Relaxed crystal structures

KTeCl6 (C2/c), relaxed in r2SCAN+rVV10:
{"group": "C2/c", "cell": {"a": 11.02, "b": 7.501, "c": 11.142, "beta": 94.52}, "sites": [["K", "4e", 0, 0.0041, 0.25], ["Te", "4c", 0.25, 0.25, 0], ["Cl", "8f", 0.0596, 0.3562, 0.8972], ["Cl", "8f", 0.1786, 0.3297, 0.197], ["Cl", "8f", 0.162, 0.0507, 0.5116]]}

KMn2AsTe (I4mm), relaxed in r2SCAN+rVV10:
{"group": "I4mm", "cell": {"a": 4.229, "c": 14.454}, "sites": [["K", "2a", 0, 0, 0], ["Mn", "4b", 0, 0.5, 0.2248], ["As", "2a", 0, 0, 0.629], ["Te", "2a", 0, 0, 0.3469]]}

KNaMn4As2Te2 (Amm2), relaxed in r2SCAN+rVV10:
{"group": "Amm2", "cell": {"a": 5.928, "b": 5.931, "c": 14.331}, "sites": [["K", "2a", 0, 0, 0], ["Na", "2b", 0.5, 0, 0.5307], ["Mn", "8f", 0.2494, 0.2493, 0.2276], ["As", "2a", 0, 0, 0.6289], ["As", "2b", 0.5, 0, 0.1288], ["Te", "2a", 0, 0, 0.3513], ["Te", "2b", 0.5, 0, 0.8505]]}
